Relaxed structures from a DFT study of Nb on Mo's site beside a vacancy of Te in free-standing monolayer 2H-MoTe2

They can include metastable forms and reference structures, such as a clean host or a free molecule. Learned potentials proposed many of the starting structures, and made any amorphous part.

A slab (Mo35NbTe71, charge +1), relaxed in rev-vdW-DF2:
107
Lattice="21.2289 0 0 -10.6145 18.3848 0 0 0 20" pbc="T T F"
Te -0.001 2.082 7.987
Te 3.515 2.074 8.303
Te 17.712 2.074 8.303
Te -1.786 5.087 8.278
Te 1.786 5.087 8.279
Te 5.317 5.111 8.347
Te 15.912 5.111 8.347
Te -3.547 8.168 8.346
Te 0 8.18 8.32
Te 3.547 8.169 8.346
Te -7.076 14.291 8.348
Te 7.076 14.292 8.35
Te -8.865 17.368 8.342
Te -5.301 17.369 8.345
Te 5.301 17.369 8.345
Te 8.866 17.368 8.341
Te 7.072 2.05 8.359
Te 14.156 2.05 8.358
Te 10.614 2.051 8.386
Te 8.848 5.108 8.38
Te 12.38 5.108 8.381
Te 7.081 8.168 8.379
Te 10.614 8.172 8.399
Te 14.148 8.168 8.378
Te -5.316 11.234 8.385
Te -1.772 11.238 8.352
Te 1.772 11.238 8.353
Te 5.316 11.234 8.385
Te 8.852 11.238 8.388
Te 12.376 11.238 8.388
Te -3.543 14.301 8.366
Te 0 14.306 8.368
Te 3.543 14.301 8.365
Te 10.615 14.313 8.377
Te -1.764 17.369 8.356
Te 1.764 17.369 8.356
Mo -1.587 2.991 10.001
Mo 1.584 2.991 10.002
Mo 3.523 0.038 10.113
Mo 17.707 0.038 10.113
Nb 0 0.311 10.092
Mo -3.526 6.105 10.137
Mo -0.001 6.088 10.077
Mo 3.526 6.106 10.137
Mo 7.081 0.004 10.165
Mo 14.148 0.005 10.165
Mo 5.278 3.072 10.151
Mo 8.826 3.067 10.189
Mo 12.403 3.067 10.189
Mo 15.949 3.072 10.151
Mo 7.071 6.122 10.186
Mo 10.614 6.122 10.202
Mo 14.157 6.122 10.186
Mo -1.77 9.18 10.151
Mo 1.77 9.179 10.15
Mo 5.302 9.176 10.183
Mo 8.835 9.199 10.201
Mo 12.394 9.198 10.202
Mo 15.926 9.175 10.183
Mo -0.001 12.249 10.167
Mo -3.529 12.258 10.178
Mo 3.53 12.258 10.178
Mo 7.093 12.276 10.191
Mo 10.615 12.277 10.202
Mo 14.136 12.276 10.191
Mo -8.818 15.305 10.179
Mo -5.329 15.325 10.168
Mo -1.779 15.333 10.173
Mo 1.779 15.332 10.173
Mo 5.328 15.325 10.168
Mo 8.819 15.306 10.179
Mo -0.001 18.379 10.181
Te 3.37 2.075 11.889
Te 17.857 2.075 11.889
Te -1.69 4.981 11.887
Te 1.689 4.981 11.887
Te 0 8.108 11.931
Te -8.885 17.459 11.927
Te 8.885 17.46 11.928
Te 7.031 2.045 11.982
Te 10.614 2.044 11.988
Te 14.198 2.045 11.983
Te 5.271 5.096 11.977
Te 8.834 5.101 12.008
Te 12.395 5.1 12.007
Te 15.957 5.095 11.977
Te -3.51 8.131 11.97
Te 3.51 8.131 11.97
Te 7.061 8.161 12.005
Te 10.614 8.17 12.008
Te 14.167 8.161 12.006
Te -5.302 11.231 11.984
Te -1.762 11.214 11.978
Te 1.762 11.214 11.977
Te 5.302 11.232 11.984
Te 8.844 11.244 12.012
Te 12.385 11.244 12.012
Te -7.069 14.317 12.013
Te -3.548 14.308 11.982
Te 0 14.299 11.973
Te 3.548 14.309 11.982
Te 7.07 14.317 12.011
Te 10.615 14.338 11.997
Te -5.341 17.397 11.951
Te -1.778 17.37 11.991
Te 1.778 17.37 11.99
Te 5.341 17.398 11.951

A slab (Mo35NbTe71, net moment 1 μB), relaxed in rev-vdW-DF2:
107
Lattice="21.2289 0 0 -10.6145 18.3848 0 0 0 20" pbc="T T F"
Te 0 2.082 8
Te 3.512 2.072 8.294
Te 17.716 2.072 8.295
Te -1.786 5.088 8.269
Te 1.786 5.088 8.269
Te 5.314 5.11 8.342
Te 15.915 5.11 8.342
Te -3.545 8.168 8.343
Te 0 8.179 8.316
Te 3.545 8.169 8.342
Te -1.772 11.239 8.349
Te 1.772 11.239 8.349
Te -7.076 14.292 8.341
Te 7.077 14.293 8.342
Te -8.863 17.363 8.315
Te -5.303 17.368 8.335
Te 5.304 17.368 8.335
Te 8.863 17.364 8.315
Te 10.615 2.05 8.377
Te 7.07 2.05 8.356
Te 14.158 2.05 8.356
Te 8.847 5.108 8.377
Te 12.382 5.108 8.377
Te 7.079 8.169 8.373
Te 10.614 8.171 8.388
Te 14.15 8.169 8.373
Te -5.313 11.234 8.375
Te 5.313 11.234 8.375
Te 8.848 11.235 8.379
Te 12.381 11.235 8.379
Te -3.542 14.303 8.361
Te 0 14.305 8.36
Te 3.543 14.303 8.361
Te 10.615 14.305 8.369
Te -1.766 17.37 8.354
Te 1.766 17.37 8.354
Mo -1.594 3.002 9.995
Mo 1.594 3.002 9.994
Mo 3.52 0.034 10.101
Mo 17.71 0.034 10.101
Nb 0 0.264 10.07
Mo 5.27 3.072 10.141
Mo 15.958 3.071 10.141
Mo -3.522 6.105 10.132
Mo 0 6.086 10.069
Mo 3.522 6.105 10.131
Mo -1.767 9.181 10.144
Mo 1.767 9.181 10.144
Mo 7.073 0.002 10.158
Mo 10.614 -0.002 10.174
Mo 14.156 0.002 10.158
Mo 8.831 3.064 10.181
Mo 12.398 3.064 10.182
Mo 7.067 6.123 10.178
Mo 10.614 6.125 10.193
Mo 14.162 6.123 10.179
Mo -5.3 9.179 10.175
Mo 5.3 9.18 10.175
Mo 8.838 9.195 10.192
Mo 12.391 9.195 10.192
Mo -7.084 12.275 10.181
Mo -3.533 12.257 10.169
Mo 0 12.252 10.161
Mo 3.533 12.258 10.169
Mo 7.084 12.274 10.181
Mo 10.614 12.264 10.188
Mo -8.822 15.314 10.161
Mo -5.329 15.328 10.159
Mo -1.773 15.331 10.166
Mo 1.774 15.331 10.166
Mo 5.329 15.328 10.159
Mo 8.823 15.315 10.161
Te 3.365 2.067 11.88
Te 17.863 2.067 11.88
Te -1.691 4.984 11.881
Te 1.691 4.984 11.88
Te 0 8.106 11.922
Te -5.349 17.398 11.943
Te 5.349 17.398 11.943
Te -8.885 17.455 11.921
Te 8.885 17.456 11.922
Te 7.026 2.045 11.968
Te 10.614 2.042 11.984
Te 14.203 2.045 11.969
Te 5.269 5.093 11.967
Te 8.832 5.101 11.995
Te 12.396 5.101 11.995
Te 15.96 5.093 11.967
Te -3.51 8.132 11.961
Te 3.51 8.133 11.961
Te 7.061 8.163 11.994
Te 10.614 8.171 12
Te 14.168 8.163 11.995
Te -5.302 11.233 11.977
Te -1.763 11.216 11.968
Te 1.763 11.216 11.968
Te 5.302 11.233 11.977
Te 8.842 11.244 11.998
Te 12.387 11.244 11.998
Te -7.076 14.321 11.995
Te -3.549 14.311 11.97
Te 0 14.299 11.969
Te 3.549 14.311 11.97
Te 7.077 14.321 11.994
Te 10.615 14.333 11.974
Te -1.78 17.37 11.979
Te 1.78 17.37 11.979

A slab (Mo35NbTe71, charge -1), relaxed in rev-vdW-DF2:
107
Lattice="21.2289 0 0 -10.6145 18.3848 0 0 0 20" pbc="T T F"
Te 0.001 2.083 8.013
Te 3.508 2.069 8.283
Te 7.069 2.05 8.342
Te 14.161 2.051 8.341
Te 17.722 2.07 8.284
Te -1.786 5.092 8.257
Te 1.785 5.09 8.257
Te 5.309 5.11 8.331
Te 15.919 5.111 8.331
Te -3.543 8.17 8.333
Te 0 8.179 8.306
Te 3.542 8.169 8.333
Te -1.771 11.239 8.34
Te 1.772 11.239 8.34
Te -7.078 14.295 8.34
Te -3.54 14.3 8.345
Te 0 14.303 8.345
Te 3.54 14.301 8.345
Te 7.079 14.295 8.34
Te 10.615 14.298 8.341
Te -8.859 17.352 8.265
Te -5.305 17.365 8.318
Te -1.768 17.368 8.345
Te 1.769 17.368 8.345
Te 5.306 17.366 8.317
Te 8.859 17.353 8.264
Te 10.615 2.048 8.362
Te 8.845 5.109 8.367
Te 12.384 5.109 8.367
Te 7.077 8.172 8.364
Te 10.614 8.172 8.372
Te 14.152 8.172 8.364
Te -5.308 11.233 8.355
Te 5.308 11.233 8.355
Te 8.845 11.235 8.365
Te 12.384 11.235 8.366
Nb 0.001 0.196 10.021
Mo -1.6 3.02 9.987
Mo 1.602 3.018 9.987
Mo 3.511 0.021 10.079
Mo 7.065 0.004 10.142
Mo 14.165 0.004 10.142
Mo 17.719 0.022 10.079
Mo 5.27 3.07 10.125
Mo 15.959 3.07 10.125
Mo -3.519 6.107 10.121
Mo 0 6.089 10.059
Mo 3.518 6.107 10.121
Mo -1.765 9.181 10.134
Mo 1.765 9.181 10.134
Mo 0 12.255 10.149
Mo -8.848 15.33 10.132
Mo -5.315 15.332 10.143
Mo 5.315 15.332 10.143
Mo 8.849 15.331 10.132
Mo 10.615 -0.001 10.159
Mo 8.832 3.061 10.167
Mo 12.398 3.061 10.167
Mo 7.062 6.124 10.165
Mo 10.614 6.128 10.179
Mo 14.167 6.124 10.165
Mo -5.295 9.186 10.162
Mo 5.295 9.186 10.162
Mo 8.843 9.193 10.177
Mo 12.386 9.193 10.178
Mo -7.07 12.263 10.165
Mo -3.536 12.257 10.156
Mo 3.536 12.257 10.156
Mo 7.071 12.263 10.165
Mo 10.614 12.266 10.167
Mo -1.77 15.323 10.153
Mo 1.771 15.323 10.153
Te 3.364 2.058 11.86
Te 17.866 2.059 11.86
Te -1.692 4.991 11.875
Te 1.692 4.99 11.873
Te -3.51 8.134 11.949
Te 0 8.108 11.912
Te 3.51 8.134 11.949
Te -5.358 17.398 11.926
Te 5.359 17.399 11.926
Te -8.89 17.454 11.907
Te 8.891 17.455 11.907
Te 7.023 2.043 11.952
Te 10.615 2.041 11.969
Te 14.207 2.044 11.953
Te 5.267 5.09 11.952
Te 8.831 5.101 11.977
Te 12.398 5.101 11.977
Te 15.962 5.09 11.952
Te 7.061 8.166 11.976
Te 10.614 8.173 11.987
Te 14.168 8.166 11.977
Te -5.3 11.235 11.969
Te -1.764 11.218 11.953
Te 1.764 11.218 11.953
Te 5.299 11.235 11.969
Te 8.842 11.249 11.977
Te 12.387 11.249 11.977
Te -7.09 14.33 11.956
Te -3.549 14.31 11.957
Te 0 14.299 11.959
Te 3.549 14.31 11.957
Te 7.09 14.331 11.956
Te 10.615 14.335 11.954
Te -1.784 17.37 11.958
Te 1.785 17.37 11.958

A slab (Mo35NbTe71, charge -2, net moment 1 μB), relaxed in rev-vdW-DF2:
107
Lattice="21.2289 0 0 -10.6145 18.3848 0 0 0 20" pbc="T T F"
Te 0 2.116 8.025
Te 3.557 2.046 8.228
Te 17.673 2.046 8.228
Te -1.784 5.103 8.247
Te 1.785 5.103 8.248
Te 7.082 2.043 8.326
Te 10.615 2.043 8.348
Te 14.147 2.042 8.326
Te 5.311 5.107 8.317
Te 15.918 5.107 8.317
Te -3.541 8.175 8.321
Te 0 8.181 8.293
Te 3.541 8.175 8.321
Te -1.77 11.239 8.332
Te 1.77 11.239 8.332
Te -7.08 14.303 8.334
Te -3.537 14.296 8.335
Te 0 14.298 8.336
Te 3.537 14.296 8.335
Te 7.08 14.302 8.334
Te 10.614 14.311 8.343
Te -8.868 17.369 8.277
Te -5.299 17.356 8.307
Te -1.764 17.36 8.33
Te 1.764 17.36 8.33
Te 5.299 17.356 8.307
Te 8.867 17.369 8.277
Te 8.848 5.108 8.351
Te 12.381 5.108 8.352
Te 7.076 8.174 8.357
Te 10.614 8.176 8.365
Te 14.153 8.174 8.357
Te -5.309 11.237 8.351
Te 5.309 11.237 8.351
Te 8.846 11.243 8.363
Te 12.383 11.243 8.363
Mo -1.716 2.98 9.947
Mo 1.717 2.98 9.947
Nb 0 0.241 10.039
Mo 3.533 0.027 10.069
Mo 17.696 0.026 10.069
Mo 5.279 3.052 10.104
Mo 15.95 3.052 10.104
Mo -3.528 6.116 10.104
Mo 0 6.11 10.054
Mo 3.528 6.116 10.104
Mo -1.762 9.187 10.125
Mo 1.762 9.187 10.125
Mo -3.532 12.258 10.149
Mo 0 12.254 10.142
Mo 3.532 12.258 10.149
Mo -8.843 15.336 10.131
Mo -5.306 15.326 10.135
Mo -1.769 15.321 10.143
Mo 1.769 15.321 10.143
Mo 5.306 15.325 10.135
Mo 8.843 15.336 10.131
Mo -3.538 18.38 10.128
Mo 0 18.377 10.146
Mo 3.538 18.38 10.128
Mo 8.838 3.06 10.152
Mo 12.391 3.06 10.152
Mo 7.069 6.119 10.15
Mo 10.614 6.126 10.166
Mo 14.16 6.119 10.151
Mo -5.293 9.189 10.153
Mo 5.293 9.189 10.153
Mo 8.842 9.197 10.17
Mo 12.387 9.197 10.17
Mo -7.07 12.27 10.16
Mo 7.07 12.27 10.16
Mo 10.614 12.274 10.165
Te -1.707 4.967 11.831
Te 1.707 4.967 11.831
Te 3.397 2.041 11.872
Te 7.029 2.039 11.935
Te 14.2 2.039 11.935
Te 17.832 2.041 11.872
Te 5.267 5.081 11.928
Te 15.962 5.081 11.928
Te -3.508 8.132 11.938
Te 0 8.112 11.908
Te 3.508 8.132 11.938
Te -1.763 11.217 11.947
Te 1.763 11.218 11.947
Te 0 14.297 11.95
Te -5.348 17.394 11.914
Te -1.781 17.366 11.949
Te 1.781 17.366 11.949
Te 5.347 17.393 11.914
Te -8.883 17.472 11.903
Te 8.883 17.471 11.903
Te 10.614 2.037 11.955
Te 8.832 5.098 11.965
Te 12.397 5.098 11.965
Te 7.059 8.162 11.963
Te 10.615 8.172 11.975
Te 14.17 8.162 11.963
Te -5.298 11.235 11.96
Te 5.298 11.235 11.96
Te 8.841 11.253 11.97
Te 12.388 11.253 11.97
Te -7.085 14.336 11.953
Te -3.543 14.308 11.951
Te 3.543 14.308 11.951
Te 7.084 14.335 11.953
Te 10.614 14.347 11.951
